Relaxed point defects in BiOS (I4/mmm)

Each is one defect in a periodic cell, named by the atoms that it adds and removes. Nearby atoms may have rearranged, and its site needn't be the most stable one. Unless it was free, the lattice is the bulk crystal's, which may come from another functional.

Bi in place of one O atom (Bi19O17S18, charge -3), loosely relaxed in r2SCAN+rVV10:
54
Lattice="-5.8726 -5.8726 -7.2889 -5.8726 5.8726 -7.2889 5.8726 -5.8726 -7.2889" pbc="T T T"
Bi -5.788 -5.851 -20.851
O -3.677 -6.104 -18.209
Bi -5.287 -4.593 -18.234
Bi -3.933 -3.984 -15.663
S -1.938 -9.746 -15.646
S -1.972 -5.956 -15.561
S -5.916 -2.031 -15.571
S -2.047 -1.975 -15.606
S -9.723 -1.939 -15.638
S -1.878 -9.749 -13.583
S -9.694 -1.929 -13.587
S -1.931 -1.861 -13.555
S -1.952 -5.922 -13.507
S -5.929 -1.984 -13.511
Bi -4.02 -3.976 -12.255
Bi -0.006 -7.612 -12.203
Bi 0.002 -3.866 -12.224
Bi -3.961 0.031 -12.196
Bi -7.799 0.068 -12.142
O -1.946 -3.924 -11.075
O -3.986 -1.921 -11.094
O -0.039 -5.764 -10.953
O 1.954 -3.951 -10.982
O 0.007 -2.104 -10.97
O -1.966 -7.821 -10.922
O 1.899 -7.589 -10.939
O -3.865 -5.916 -10.945
O -5.906 -3.884 -10.942
O -7.743 -2.04 -10.948
O -5.83 0.005 -10.859
O -2.207 0.071 -10.915
O -7.664 1.962 -10.917
O -4.029 2.005 -10.935
Bi -1.962 -1.922 -9.815
Bi -5.814 -5.773 -9.675
Bi 1.928 -5.818 -9.674
Bi -2.042 -5.723 -9.663
Bi -5.809 -2.021 -9.687
Bi 1.887 -1.995 -9.722
Bi -5.919 1.954 -9.645
Bi -2.196 1.997 -9.643
S -3.874 -3.896 -8.651
S -0.029 -0.012 -8.714
S -0.103 -3.82 -8.326
S -3.833 -0.019 -8.308
S -0.082 -3.828 -6.275
S -3.893 -0.061 -6.267
S -0.011 -0.023 -5.913
S -3.898 -3.899 -5.841
Bi 1.826 -1.872 -4.924
Bi -1.899 1.893 -4.906
Bi -2 -1.961 -4.776
O 0.021 -1.963 -3.501
O -1.992 0.066 -3.51

Bi in place of one O atom (Bi19O17S18, charge +2, atomic moments summing to 0.7 μB), loosely relaxed in r2SCAN+rVV10:
54
Lattice="-5.8726 -5.8726 -7.2889 -5.8726 5.8726 -7.2889 5.8726 -5.8726 -7.2889" pbc="T T T"
O -3.91 -5.876 -18.277
Bi -7.468 -3.924 -18.105
Bi -3.891 -7.848 -16.953
Bi -3.838 -3.919 -16.987
S -1.954 -5.795 -15.697
S -1.968 -2.035 -15.695
S -5.858 -5.861 -15.562
S -5.86 -1.967 -15.558
S -9.761 -1.947 -15.606
Bi -7.821 -3.906 -15.312
S -1.863 -9.794 -13.657
S -1.931 -5.867 -13.644
S -1.934 -1.965 -13.641
S -9.776 -1.919 -13.54
S -5.855 -1.914 -13.487
Bi 0.088 -7.571 -12.444
Bi 0.104 -0.229 -12.423
Bi 0.005 -3.906 -12.253
Bi -3.962 -0.048 -12.313
Bi -3.947 -3.915 -12.241
Bi -7.81 0.029 -12.229
Bi -7.811 -3.918 -12.03
O -1.955 -7.589 -11.13
O -1.975 -0.249 -11.123
O -3.893 1.961 -11.08
O 1.939 -7.84 -10.99
O -3.961 -5.833 -10.972
O 0.048 -5.814 -11.014
O -1.957 -3.914 -11.006
O -3.97 -2.008 -10.973
O 0.047 -2.009 -11.005
O -5.839 -0.005 -10.955
O -7.797 1.957 -10.954
O -5.857 -3.923 -10.901
O 1.97 -3.913 -10.913
O -7.804 -1.925 -10.937
Bi -1.967 -5.821 -9.753
Bi -5.873 -5.864 -9.679
Bi 1.978 -5.861 -9.666
Bi -5.872 -1.971 -9.674
Bi -1.97 -2.009 -9.748
Bi -5.818 1.958 -9.747
S 3.858 -3.916 -8.465
S -3.921 -3.92 -8.354
S 0.027 -3.909 -8.389
S -3.888 -0.004 -8.314
S -3.921 -3.918 -6.288
S 0.005 -3.913 -6.325
S 0.007 -0.058 -6.201
S -3.9 -0.033 -6.246
Bi 1.909 -1.917 -5.025
Bi -1.947 -1.99 -4.941
O 0.031 -1.952 -3.674
O -1.944 -0.038 -3.647

Bi in place of one O atom (Bi19O17S18, charge -2, atomic moments summing to 0.7 μB), loosely relaxed in r2SCAN+rVV10:
54
Lattice="-5.8726 -5.8726 -7.2889 -5.8726 5.8726 -7.2889 5.8726 -5.8726 -7.2889" pbc="T T T"
Bi -5.847 -5.882 -20.805
Bi -5.308 -4.565 -18.266
O -3.692 -6.123 -18.152
S -1.916 -9.756 -15.666
Bi -3.869 -3.928 -15.701
S -1.918 -5.929 -15.555
S -5.859 -1.993 -15.604
S -9.71 -1.931 -15.65
S -2.004 -1.937 -15.641
S -1.887 -9.75 -13.601
S -9.73 -1.908 -13.596
S -1.98 -1.895 -13.579
S -1.992 -5.868 -13.503
S -5.935 -1.949 -13.542
Bi -3.961 -3.922 -12.252
Bi -0.009 -7.629 -12.242
Bi -7.792 -3.938 -12.219
Bi 0.004 -3.854 -12.2
Bi -3.951 0.023 -12.187
Bi -7.807 0.037 -12.109
O -1.968 -3.896 -11.069
O -3.949 -1.939 -11.071
O 1.929 -7.598 -10.965
O -3.911 -5.889 -11.029
O -5.879 -3.918 -10.997
O 1.983 -3.922 -10.987
O -2.053 -7.834 -10.937
O -0.031 -5.756 -10.945
O -7.741 -2.051 -10.932
O 0.006 -2.101 -10.879
O -5.834 -0.009 -10.851
O -2.206 0.057 -10.854
O -7.688 1.969 -10.923
O -4.02 2.006 -10.95
Bi -1.98 -1.957 -9.756
Bi -5.811 -5.782 -9.687
Bi 1.94 -5.832 -9.703
Bi -2.056 -5.733 -9.676
Bi -5.797 -2.049 -9.676
Bi 1.929 -2.035 -9.694
Bi -5.92 1.972 -9.667
Bi -2.21 1.979 -9.617
S -3.836 -3.905 -8.615
S -0.091 -3.894 -8.327
S -3.875 0.012 -8.311
S -0.045 0.015 -8.236
S -0.095 -3.891 -6.274
S -3.874 0.013 -6.266
S -0.06 -0.068 -6.148
S -3.996 -3.902 -5.82
Bi 1.914 -1.927 -4.925
Bi -2.023 -1.99 -4.811
O 0.016 -1.925 -3.587
O -1.942 0.063 -3.608

Bi in place of one S atom (Bi19O18S17, charge +1), loosely relaxed in r2SCAN+rVV10:
54
Lattice="-5.8726 -5.8726 -7.2889 -5.8726 5.8726 -7.2889 5.8726 -5.8726 -7.2889" pbc="T T T"
Bi -5.868 -5.873 -19.482
O -5.869 -3.82 -18.348
O -3.972 -5.875 -18.137
Bi -7.821 -3.736 -17.027
Bi -3.917 -3.741 -17.026
S -1.979 -9.754 -15.604
S -1.98 -1.992 -15.603
S -5.869 -1.878 -15.621
S -2.711 -5.874 -15.471
S -2.046 -5.874 -13.551
S -5.867 -1.914 -13.56
S -1.967 -9.764 -13.547
S -1.967 -1.988 -13.546
Bi 0.004 -7.835 -12.308
Bi 0.003 -3.914 -12.311
Bi -7.8 -3.939 -12.208
Bi -3.94 -3.94 -12.208
Bi -7.834 -0.003 -12.158
Bi -3.904 -0.001 -12.157
O 0.003 -2.054 -11.06
O -1.964 -7.743 -11.022
O 1.972 -7.743 -11.02
O 0.003 -5.874 -11.009
O -1.965 -4.006 -11.02
O 1.972 -4.006 -11.022
O -3.975 -5.876 -10.901
O -7.787 -1.979 -10.925
O -3.953 -1.978 -10.926
O -5.87 -0.003 -10.904
O -7.783 1.973 -10.925
O -3.953 1.973 -10.926
O -5.868 -3.862 -10.82
O -1.893 -0.002 -10.849
Bi -1.938 -5.876 -9.711
Bi 1.944 -5.873 -9.711
Bi -1.95 -2.136 -9.735
Bi 1.954 -2.138 -9.735
Bi -5.869 -1.991 -9.668
Bi -5.866 1.984 -9.669
Bi -5.868 -5.875 -9.616
S 0.003 -3.996 -8.332
S -3.887 -3.88 -8.313
Bi 0.005 -0.004 -8.311
S -3.886 3.88 -8.313
S -3.156 -0.004 -8.183
S 0.002 -3.97 -6.271
S -3.897 -3.892 -6.257
S -3.821 -0.005 -6.261
S -3.899 3.882 -6.257
S 0.004 -0.005 -5.884
Bi -1.926 -1.938 -4.921
Bi 1.936 -1.939 -4.918
O -1.891 -0.003 -3.61
O 0.003 -2.015 -3.531

Bi in place of one S atom (Bi19O18S17, charge +3), loosely relaxed in r2SCAN+rVV10:
54
Lattice="-5.8726 -5.8726 -7.2889 -5.8726 5.8726 -7.2889 5.8726 -5.8726 -7.2889" pbc="T T T"
Bi -5.87 -5.873 -19.47
O -5.873 -3.885 -18.279
O -3.939 -5.873 -18.195
Bi -7.901 -3.807 -17.01
Bi -3.844 -3.808 -17.011
Bi -5.849 -5.876 -15.697
S -1.969 -9.764 -15.621
S -2.071 -5.868 -15.586
S -1.973 -1.977 -15.621
S -5.872 -1.931 -15.612
S -1.977 -9.76 -13.585
S -1.977 -1.988 -13.584
S -5.871 -1.938 -13.558
S -2.013 -5.872 -13.536
Bi 0.003 -7.818 -12.249
Bi -7.819 -3.921 -12.206
Bi -3.925 -3.92 -12.21
Bi 0.001 -3.927 -12.248
Bi -7.83 0.001 -12.226
Bi -3.917 0 -12.229
O -1.978 -7.806 -10.96
O 1.977 -7.803 -10.96
O -0.002 -5.872 -10.954
O -1.98 -3.942 -10.963
O 1.981 -3.939 -10.961
O -7.826 -1.968 -10.961
O -3.92 -1.964 -10.959
O -0.002 -1.989 -10.988
O -7.826 1.966 -10.959
O -3.918 1.965 -10.957
O -3.926 -5.874 -10.93
O -5.87 -3.891 -10.876
O -5.873 0.001 -10.949
O -1.931 0.002 -10.904
Bi -5.871 -5.873 -9.688
Bi -1.935 -5.873 -9.666
Bi 1.937 -5.872 -9.672
Bi -2.03 -2.067 -9.72
Bi 2.031 -2.064 -9.724
Bi -5.871 -1.939 -9.666
Bi -5.873 1.938 -9.665
S -3.899 -3.885 -8.332
S -0.003 -3.93 -8.322
S -3.814 0.001 -8.302
S -3.896 3.886 -8.333
S -3.894 -3.882 -6.295
S -0.002 -3.94 -6.269
S -3.891 3.876 -6.298
S -3.855 -0.004 -6.25
S 0.002 -0.002 -6.029
Bi -1.948 -1.954 -4.918
Bi 1.948 -1.954 -4.918
O 0.002 -1.983 -3.588
O -1.941 0 -3.639

Bi in place of one S atom (Bi19O18S17, charge -1), loosely relaxed in r2SCAN+rVV10:
54
Lattice="-5.8726 -5.8726 -7.2889 -5.8726 5.8726 -7.2889 5.8726 -5.8726 -7.2889" pbc="T T T"
Bi -5.868 -5.875 -19.519
O -5.868 -3.908 -18.257
O -3.872 -5.875 -18.24
Bi -3.884 -7.851 -16.951
Bi -3.887 -3.899 -16.95
S -1.961 -5.872 -15.657
S -5.868 -1.978 -15.659
S -9.747 -1.97 -15.584
S -1.991 -1.968 -15.584
S -1.968 -5.878 -13.595
S -5.866 -2.003 -13.599
S -1.942 -9.798 -13.525
S -1.941 -1.956 -13.525
Bi -3.931 -7.811 -12.18
Bi 0.004 -7.832 -12.217
Bi -7.806 -3.938 -12.18
Bi -3.933 -3.937 -12.182
Bi 0.006 -3.918 -12.221
Bi -7.815 -0.002 -12.229
Bi -3.924 -0.005 -12.226
O -1.953 -7.783 -10.954
O 1.962 -7.781 -10.956
O 0.002 -5.874 -10.97
O -1.953 -3.967 -10.952
O 1.962 -3.967 -10.957
O -7.745 -1.963 -11.002
O -3.992 -1.961 -11
O 0.002 -1.969 -10.969
O -1.992 -0.002 -10.955
O -7.741 1.956 -11.005
O -3.995 1.956 -11.002
O -3.909 -5.875 -10.877
O -5.87 -0.003 -10.924
O -5.869 -3.924 -10.848
Bi -1.936 -5.877 -9.673
Bi 1.943 -5.874 -9.678
Bi -5.868 -1.953 -9.682
Bi -1.977 -1.974 -9.658
Bi -5.869 1.949 -9.681
Bi -1.979 1.97 -9.659
Bi -5.868 -5.875 -9.627
S 0.006 -3.896 -8.371
S -3.903 0.002 -8.367
S -3.875 -3.901 -8.295
S 3.88 -3.902 -8.295
Bi -0.022 -0.004 -8.303
S 0.005 -3.878 -6.311
S -3.896 -0.005 -6.305
S -3.921 -3.924 -6.237
S -3.923 3.913 -6.236
S -0.003 -0.007 -5.836
Bi -1.934 -1.939 -4.889
O 0.004 -1.952 -3.559
O -1.955 -0.001 -3.587

Bi in place of one S atom (Bi19O18S17, charge +2, atomic moments summing to 0.8 μB), loosely relaxed in r2SCAN+rVV10:
54
Lattice="-5.8726 -5.8726 -7.2889 -5.8726 5.8726 -7.2889 5.8726 -5.8726 -7.2889" pbc="T T T"
O -5.871 -3.875 -18.282
O -3.939 -5.873 -18.19
Bi -7.89 -3.805 -17.013
Bi -3.852 -3.797 -17.016
Bi -5.86 -5.872 -15.663
S -1.972 -9.762 -15.62
S -2.11 -5.87 -15.584
S -1.975 -1.98 -15.621
S -5.871 -1.924 -15.621
S -1.975 -9.757 -13.575
S -1.975 -1.993 -13.575
S -5.871 -1.931 -13.564
S -2 -5.874 -13.534
S -5.869 -5.874 -13.274
Bi 0.001 -7.818 -12.259
Bi -0.001 -3.928 -12.259
Bi -7.819 -3.92 -12.205
Bi -3.921 -3.918 -12.201
Bi -7.835 0 -12.222
Bi -3.908 0 -12.222
Bi 0.001 0 -12.193
O -1.97 -7.796 -10.965
O 1.972 -7.789 -10.972
O -0.001 -5.873 -10.958
O -1.971 -3.951 -10.966
O 1.974 -3.954 -10.972
O -7.816 -1.964 -10.963
O -3.929 -1.96 -10.958
O 0.001 -1.998 -10.992
O -5.873 0 -10.952
O -7.815 1.963 -10.963
O -3.928 1.96 -10.957
O -3.932 -5.874 -10.931
O -5.871 -3.883 -10.876
O -1.93 0 -10.904
Bi -1.943 -5.873 -9.678
Bi 1.945 -5.872 -9.679
Bi -2.02 -2.069 -9.724
Bi 2.022 -2.075 -9.726
Bi -5.872 -1.947 -9.672
Bi -5.872 1.946 -9.673
S -3.898 -3.883 -8.331
S -0.001 -3.942 -8.332
S -3.781 0.002 -8.302
S -3.897 3.888 -8.333
S -3.895 -3.881 -6.285
S -0.001 -3.947 -6.274
S -3.895 3.876 -6.287
S -3.869 -0.003 -6.249
Bi -1.947 -1.953 -4.916
Bi 1.951 -1.955 -4.911
O 0.002 -1.99 -3.587
O -1.937 0 -3.643
Bi 0.001 0 -2.393

O in place of one Bi atom (Bi17O19S18, charge -1), loosely relaxed in r2SCAN+rVV10:
54
Lattice="-5.8726 -5.8726 -7.2889 -5.8726 5.8726 -7.2889 5.8726 -5.8726 -7.2889" pbc="T T T"
O -5.878 -5.171 -20.946
O -3.751 -5.867 -18.105
O -5.869 -3.757 -18.146
Bi -3.994 -7.734 -16.997
Bi -7.783 -3.942 -17.012
Bi -3.951 -3.939 -17.011
S -1.948 -5.853 -15.561
S -1.944 -1.952 -15.569
S -5.871 -1.927 -15.542
S -1.478 -10.174 -13.575
S -1.946 -5.909 -13.504
S -5.87 -1.975 -13.485
S -1.988 -2.041 -13.505
Bi -3.933 -7.798 -12.17
Bi -7.842 -3.902 -12.205
Bi -3.892 -3.904 -12.202
Bi 0.003 -3.81 -12.188
Bi 0.005 -7.792 -12.111
Bi -7.863 -0.055 -12.146
Bi -3.87 -0.056 -12.149
O -7.811 1.989 -10.972
O -3.928 1.985 -10.97
O -1.985 -7.802 -10.937
O 1.995 -7.801 -10.941
O -3.951 -5.928 -10.918
O 0.004 -5.869 -10.883
O -5.868 -3.937 -10.856
O -2.014 -3.93 -10.899
O 2.023 -3.933 -10.903
O -7.788 -1.982 -10.949
O -3.95 -1.981 -10.946
O -5.872 -0.015 -10.889
O 0.005 -2.07 -10.846
O -2.107 0.004 -10.82
Bi -5.868 -1.961 -9.66
Bi -1.87 -1.863 -9.711
Bi -1.946 -5.868 -9.639
Bi 1.953 -5.869 -9.639
Bi -5.868 1.934 -9.639
S 0.004 -3.937 -8.31
S -3.918 0.023 -8.275
S 0.003 -0.018 -8.335
S -3.919 3.916 -8.279
S -3.871 -3.88 -8.161
S 3.868 -3.874 -8.178
S -4.414 -4.322 -6.271
S 0.011 -3.955 -6.253
S 0.008 -0.052 -6.276
S -3.917 -0.036 -6.218
S -3.877 3.83 -6.216
Bi -1.928 -1.926 -4.886
O 0.006 -1.935 -3.639
O -1.913 -0.056 -3.632
Bi 0.006 -0.037 -2.354

O in place of one Bi atom (Bi17O19S18, charge -3), loosely relaxed in r2SCAN+rVV10:
54
Lattice="-5.8726 -5.8726 -7.2889 -5.8726 5.8726 -7.2889 5.8726 -5.8726 -7.2889" pbc="T T T"
O -6.181 -5.54 -21.37
O -3.764 -5.845 -18.115
O -5.883 -3.782 -18.107
Bi -7.794 -3.947 -16.983
Bi -3.959 -3.94 -16.975
S -1.99 -5.835 -15.566
S -1.986 -1.964 -15.58
S -5.874 -1.963 -15.538
S -9.845 -1.892 -15.549
S -1.918 -5.932 -13.512
S -2.054 -2.115 -13.527
S -9.725 -2.005 -13.497
S -5.858 -1.959 -13.48
Bi 0.032 -7.93 -12.19
Bi -3.94 -3.933 -12.168
Bi -0.009 -3.84 -12.198
Bi -7.904 0.006 -12.198
Bi -3.806 -0.036 -12.191
Bi -3.968 -7.773 -12.11
O -3.927 -1.991 -10.952
O -3.915 1.982 -10.971
O -1.98 -7.826 -10.938
O 1.989 -7.829 -10.933
O -3.933 -5.902 -10.86
O 0.005 -5.88 -10.929
O -1.989 -3.941 -10.927
O 1.984 -3.911 -10.914
O -7.821 -1.978 -10.945
O -5.854 -0.009 -10.888
O -7.793 1.991 -10.947
O -5.868 -3.906 -10.832
O -0.027 -2.093 -10.848
O -2.104 0.005 -10.788
Bi -1.928 -5.872 -9.674
Bi 1.956 -5.836 -9.662
Bi -5.909 -1.951 -9.659
Bi -1.929 -1.92 -9.68
Bi 1.856 -1.858 -9.717
Bi -5.872 1.923 -9.669
S -3.908 -3.893 -8.294
S -0.035 -3.9 -8.284
S -0.009 0.008 -8.333
S 3.733 -3.778 -8.167
S -3.9 0.004 -8.244
S 4.502 -4.512 -6.376
S 0.014 -0.016 -6.273
S 0.075 -3.956 -6.23
S -3.747 -3.82 -6.243
S -3.905 -0.017 -6.184
Bi -1.944 -1.931 -4.878
Bi -1.949 1.943 -4.853
O -1.965 -0.005 -3.574
O 0.043 -1.943 -3.547
Bi -0.005 0.003 -2.077

O in place of one Bi atom (Bi17O19S18, charge -2, atomic moments summing to 0.7 μB), relaxed in r2SCAN+rVV10:
54
Lattice="-5.8726 -5.8726 -7.2889 -5.8726 5.8726 -7.2889 5.8726 -5.8726 -7.2889" pbc="T T T"
O -6.151 -5.563 -21.255
O -3.783 -5.852 -18.119
O -5.881 -3.759 -18.115
Bi -7.8 -3.94 -17.003
Bi -3.962 -3.944 -16.978
S -1.98 -5.832 -15.572
S -1.975 -1.974 -15.578
S -9.815 -1.92 -15.559
S -5.869 -1.947 -15.537
S -1.93 -5.905 -13.514
S -2.052 -2.125 -13.523
S -9.73 -2.001 -13.499
S -5.851 -1.959 -13.482
Bi -3.921 -3.927 -12.206
Bi -0.012 -3.81 -12.21
Bi -7.935 0.008 -12.211
Bi 0.045 -7.853 -12.142
Bi -3.952 -7.792 -12.143
Bi -3.89 -0.048 -12.144
O -3.952 -1.991 -10.954
O -7.797 1.988 -10.951
O -3.926 1.986 -10.975
O -1.983 -7.809 -10.941
O 1.984 -7.803 -10.936
O -3.948 -5.906 -10.885
O 0.018 -5.902 -10.915
O -1.986 -3.942 -10.937
O 1.987 -3.923 -10.906
O -7.812 -1.978 -10.936
O -5.829 -0.014 -10.877
O -5.871 -3.919 -10.84
O -0.02 -2.078 -10.85
O -2.132 0 -10.791
Bi -1.95 -5.864 -9.655
Bi 1.957 -5.858 -9.668
Bi -5.889 -1.954 -9.662
Bi -1.925 -1.921 -9.683
Bi 1.855 -1.861 -9.721
Bi -5.881 1.949 -9.653
Bi -5.848 -5.895 -9.514
S -3.907 -3.899 -8.291
S -0.031 -3.904 -8.288
S -0.009 0.007 -8.347
S -3.914 -0.001 -8.242
S 3.746 -3.775 -8.017
S 4.541 -4.563 -6.339
S 0.018 -0.022 -6.286
S 0.054 -3.942 -6.231
S -3.742 -3.824 -6.238
S -3.906 -0.023 -6.187
Bi -1.948 -1.952 -4.915
Bi -1.961 1.958 -4.849
O 0.047 -1.932 -3.576
O -1.954 -0.007 -3.586

O in place of one S atom (Bi18O19S17, charge +1, atomic moments summing to 0.7 μB), loosely relaxed in r2SCAN+rVV10:
54
Lattice="-5.8726 -5.8726 -7.2889 -5.8726 5.8726 -7.2889 5.8726 -5.8726 -7.2889" pbc="T T T"
O -3.932 -5.876 -18.191
O -5.868 -3.93 -18.226
Bi -7.829 -3.915 -16.952
Bi -3.917 -3.922 -16.949
S -1.951 -9.787 -15.614
S -1.956 -5.873 -15.586
S -5.868 -1.951 -15.59
S -1.952 -1.961 -15.609
O -5.832 -5.816 -15.493
S -5.857 -5.849 -13.886
S -1.961 -1.97 -13.553
S -1.946 -5.877 -13.524
S -5.867 -1.957 -13.527
Bi -3.901 -7.833 -12.225
Bi 0 -7.83 -12.199
Bi -3.901 -3.92 -12.225
Bi 0.007 -3.922 -12.2
Bi -7.827 -0.006 -12.191
Bi -3.913 0.002 -12.193
Bi 0.001 -0.005 -12.18
O -3.919 -5.874 -10.975
O -5.867 -3.923 -10.95
O -1.952 -7.857 -10.902
O 1.961 -7.857 -10.902
O 0.003 -5.877 -10.938
O -1.953 -3.896 -10.902
O 1.957 -3.896 -10.9
O -7.858 -1.963 -10.927
O -3.881 -1.962 -10.928
O 0.002 -1.95 -10.94
O -5.87 -0.004 -10.913
O -1.936 -0.004 -10.904
O -7.858 1.957 -10.929
O -3.883 1.957 -10.928
Bi -1.952 -5.879 -9.656
Bi 1.957 -5.872 -9.655
Bi -5.872 -1.963 -9.657
Bi -1.962 -1.969 -9.67
Bi 1.964 -1.967 -9.665
Bi -5.866 1.955 -9.654
S -3.913 -3.913 -8.32
S 0 -3.921 -8.299
S -3.909 -0.003 -8.297
S -3.917 3.912 -8.326
S -3.903 -3.914 -6.264
S 3.915 -3.915 -6.266
S -3.91 3.904 -6.266
S 0 -3.928 -6.236
S -3.922 -0.007 -6.234
Bi -1.975 -1.969 -4.925
Bi -1.967 1.951 -4.938
O 0 -1.958 -3.659
O -1.947 -0.006 -3.684
Bi 0.002 -0.005 -2.4

S in place of one Bi atom (Bi17O18S19, charge +1), loosely relaxed in r2SCAN+rVV10:
54
Lattice="-5.8726 -5.8726 -7.2889 -5.8726 5.8726 -7.2889 5.8726 -5.8726 -7.2889" pbc="T T T"
O -3.757 -5.85 -18.062
O -5.846 -3.787 -18.099
Bi -3.963 -3.958 -16.953
Bi -3.785 -7.755 -16.884
Bi -7.75 -3.797 -16.89
S -2 -9.709 -15.615
S -2.007 -5.905 -15.567
S -5.856 -5.839 -15.616
S -9.69 -2.006 -15.617
S -5.907 -1.981 -15.581
S -1.853 -1.847 -15.467
S -1.936 -5.894 -13.511
S -5.812 -5.811 -13.55
S -5.877 -1.943 -13.524
S -1.921 -1.884 -13.453
Bi 0.038 -4.113 -12.284
Bi -4.119 0.042 -12.288
Bi 0.031 -7.974 -12.199
Bi -3.955 -3.954 -12.185
Bi -7.976 0.031 -12.192
S -0.57 -0.551 -12.001
O -0.048 -1.745 -11.185
O -1.761 -0.074 -11.147
O -0.004 -5.936 -10.964
O -3.931 1.906 -10.972
O -7.79 2.018 -10.966
O -1.996 -7.838 -10.909
O 2.019 -7.788 -10.929
O -3.91 -5.836 -10.942
O -5.839 -3.902 -10.922
O -1.913 -3.902 -10.864
O 1.889 -3.913 -10.946
O -7.838 -1.999 -10.934
O -3.914 -1.92 -10.892
O -5.937 -0.001 -10.933
Bi -1.931 -5.897 -9.667
Bi 1.979 -5.851 -9.697
Bi -5.852 -5.841 -9.684
Bi -5.898 -1.925 -9.663
Bi -5.853 1.982 -9.699
Bi -2.164 -2.161 -9.468
S -3.895 -3.885 -8.269
S -0.031 -3.917 -8.323
S -3.926 -0.017 -8.319
S 0.007 -3.918 -6.261
S 3.864 -3.943 -6.266
S -3.924 0.008 -6.255
S -3.962 3.875 -6.272
S -3.864 -3.871 -6.216
Bi -1.959 -1.952 -4.889
Bi 1.978 -1.99 -4.934
Bi -2.005 1.984 -4.938
O 0.028 -1.927 -3.594
O -1.933 0.048 -3.622

S in place of one Bi atom (Bi17O18S19, charge -1), loosely relaxed in r2SCAN+rVV10:
54
Lattice="-5.8726 -5.8726 -7.2889 -5.8726 5.8726 -7.2889 5.8726 -5.8726 -7.2889" pbc="T T T"
O -3.647 -5.895 -18.081
O -5.9 -3.665 -18.115
Bi -3.958 -3.95 -16.98
Bi -3.799 -7.808 -16.892
Bi -7.812 -3.795 -16.899
S -5.843 -5.842 -15.755
S -2.033 -5.875 -15.56
S -9.764 -1.972 -15.593
S -5.883 -1.997 -15.573
S -1.987 -1.962 -15.637
S -5.816 -5.829 -13.609
S -2.006 -1.998 -13.572
S -1.951 -5.864 -13.506
S -5.858 -1.951 -13.516
Bi -0.014 -3.903 -12.288
Bi -3.902 -0.011 -12.296
Bi 0.008 -7.89 -12.24
Bi -3.934 -3.931 -12.244
Bi -7.896 0.007 -12.235
S -0.285 -0.28 -11.275
O 2.001 -7.787 -10.992
O -0.027 -5.898 -10.982
O 1.906 -3.894 -10.954
O -7.808 -2.019 -10.954
O -0.09 -1.879 -10.954
O -3.901 1.91 -10.985
O -7.786 2.005 -11.02
O -2.025 -7.808 -10.926
O -3.922 -5.856 -10.94
O -5.86 -3.909 -10.907
O -1.949 -3.897 -10.884
O -3.912 -1.943 -10.909
O -1.881 -0.096 -10.933
O -5.905 -0.016 -10.949
Bi -1.961 -5.884 -9.712
Bi 1.953 -5.872 -9.737
Bi -5.891 -1.944 -9.702
Bi -5.877 1.951 -9.735
Bi -2.143 -2.128 -9.474
S -3.944 -3.932 -8.27
S -0.011 -3.9 -8.334
S 3.884 -3.897 -8.307
S -3.907 -0.007 -8.326
S 0.039 -3.939 -6.273
S -3.926 0.03 -6.264
S -3.885 -3.887 -6.212
S 3.873 -3.928 -6.241
S -3.922 3.872 -6.24
Bi -1.962 -1.954 -4.951
Bi 1.962 -1.962 -4.956
Bi -1.972 1.965 -4.954
O -1.949 0.025 -3.656
O 0.022 -1.958 -3.629
Bi -0.023 -0.016 -2.373

S in place of one Bi atom (Bi17O18S19, charge -3), loosely relaxed in r2SCAN+rVV10:
54
Lattice="-5.8726 -5.8726 -7.2889 -5.8726 5.8726 -7.2889 5.8726 -5.8726 -7.2889" pbc="T T T"
S -5.938 -5.476 -19.809
O -5.584 -4.256 -18.646
O -3.519 -5.964 -17.874
Bi -3.846 -3.997 -16.998
S -5.855 -1.988 -15.679
S -1.935 -2.034 -15.612
S -2.044 -5.859 -15.493
S -2.202 -9.533 -13.662
S -5.974 -1.989 -13.623
S -2.081 -2.028 -13.561
S -1.827 -5.809 -13.45
S -10.431 -0.946 -13.231
Bi 0.06 -7.826 -12.352
Bi -3.923 -7.805 -12.225
Bi -3.874 -3.957 -12.224
Bi 0.032 -3.662 -12.188
Bi -7.894 -0.021 -12.174
Bi -3.912 -0.049 -12.189
O -1.849 -7.896 -11.022
O 1.908 -7.835 -10.971
O 0.016 -5.827 -10.998
O -1.982 -3.908 -10.972
O -7.725 -2.053 -11.011
O -4.036 -2.072 -11.025
O -7.842 2.007 -10.975
O -3.929 1.972 -11.037
O -3.895 -5.881 -10.898
O -5.889 -4.027 -10.873
O 2.014 -3.927 -10.943
O -5.854 -0.025 -10.893
O -2.339 -0.104 -10.706
O 0.005 -2.13 -10.648
Bi -1.912 -5.962 -9.723
Bi 1.92 -5.902 -9.721
Bi -5.868 -2.006 -9.712
Bi -2.067 1.947 -9.67
Bi -1.951 -1.982 -9.621
Bi 1.961 -2.016 -9.587
Bi -5.746 1.98 -9.618
S -3.888 -4.011 -8.407
S 3.974 -4.029 -8.36
S 0.008 -0.069 -8.354
S -3.816 -0.028 -8.254
S -3.719 3.57 -8.348
S -0.012 -3.957 -8.216
S -3.682 -3.593 -6.422
S 0.011 -0.058 -6.294
S -0.012 -3.892 -6.163
S -4.009 0.094 -6.213
Bi -1.905 -1.958 -4.919
Bi -1.905 1.869 -4.86
O 0.001 -1.979 -3.587
O -1.929 -0.006 -3.585
Bi 0.077 -0.077 -2.258
